Relaxed point defects in Sr4SeTeSn (I212121)

Each is one defect in a periodic cell, named by the atoms that it adds and removes. Nearby atoms may have rearranged, and its site needn't be the most stable one. Unless it was free, the lattice is the bulk crystal's, which may come from another functional.

One Se vacancy (Se9Sn10Sr40Te10), relaxed in r2SCAN+rVV10:
69
Lattice="0 9.7543 9.8877 -9.9502 -9.7543 0 4.9751 -24.3857 -4.9439" pbc="T T T"
Sn -4.974 -26.821 -3.669
Sr -1.773 -27.357 -3.214
Se -0.958 -24.383 -2.468
Se 0.958 -19.502 -2.469
Sr 1.772 -22.491 -1.731
Sr -1.776 -21.395 -1.735
Sr 1.773 -12.757 -1.724
Sn -4.975 -21.947 -1.273
Sr -4.335 -25.026 -0.689
Sr -5.616 -18.871 -0.672
Sr 4.33 -18.863 -0.678
Sr -4.321 -15.279 -0.688
Te -2.485 -18.141 -0.005
Te -7.45 -16.009 0
Te 2.488 -16.002 0.001
Te -2.481 -8.376 -0.004
Sr 0.646 -18.868 0.685
Sr -0.64 -15.278 0.683
Sr -9.332 -9.107 0.673
Sr 0.641 -9.115 0.679
Sr -0.631 -5.521 0.666
Sn 0.001 -21.946 1.273
Sn 0.015 -12.199 1.272
Sn -0.005 -2.442 1.27
Sr -3.199 -21.388 1.726
Sr -6.765 -12.815 1.735
Sr 3.208 -12.749 1.734
Sr -3.163 -11.676 1.733
Sr -3.198 -1.881 1.733
Se -4.015 -24.382 2.462
Se -5.92 -19.516 2.47
Se -4.013 -14.655 2.464
Se -4.025 -4.855 2.486
Sr -3.19 -17.636 3.212
Sr -6.736 -16.542 3.216
Sr 3.197 -16.524 3.211
Sr -3.165 -7.832 3.211
Sr -6.765 -6.696 3.212
Sn 0.002 -17.071 3.672
Sn 0.017 -7.315 3.667
Sn -0.006 2.443 3.674
Sr -0.646 -13.992 4.268
Sr 0.636 -10.4 4.266
Sr -0.65 -4.241 4.261
Sr 0.614 -0.648 4.273
Te -2.497 -20.869 4.937
Te 2.476 -13.255 4.944
Te -2.487 -11.132 4.946
Te -7.462 -3.5 4.945
Te -7.477 -13.271 4.953
Te -2.504 -1.374 4.951
Sr -5.622 -20.145 5.628
Sr -4.342 -13.988 5.606
Sr -4.335 -4.227 5.635
Sr -5.629 -0.636 5.62
Sr -5.631 -10.42 5.669
Sn -4.975 -7.324 6.186
Sr -1.772 -7.877 6.672
Sr -8.173 -6.775 6.673
Sr 1.776 -6.76 6.675
Sr -1.774 1.897 6.677
Se -0.972 -4.879 7.42
Se 0.965 -0.007 7.42
Se -0.947 4.881 7.413
Sr -8.173 -2.978 8.16
Sr -1.774 -1.876 8.159
Sn -4.976 -2.431 8.649
Sr -5.624 0.667 9.165
Sr -4.336 4.238 9.228
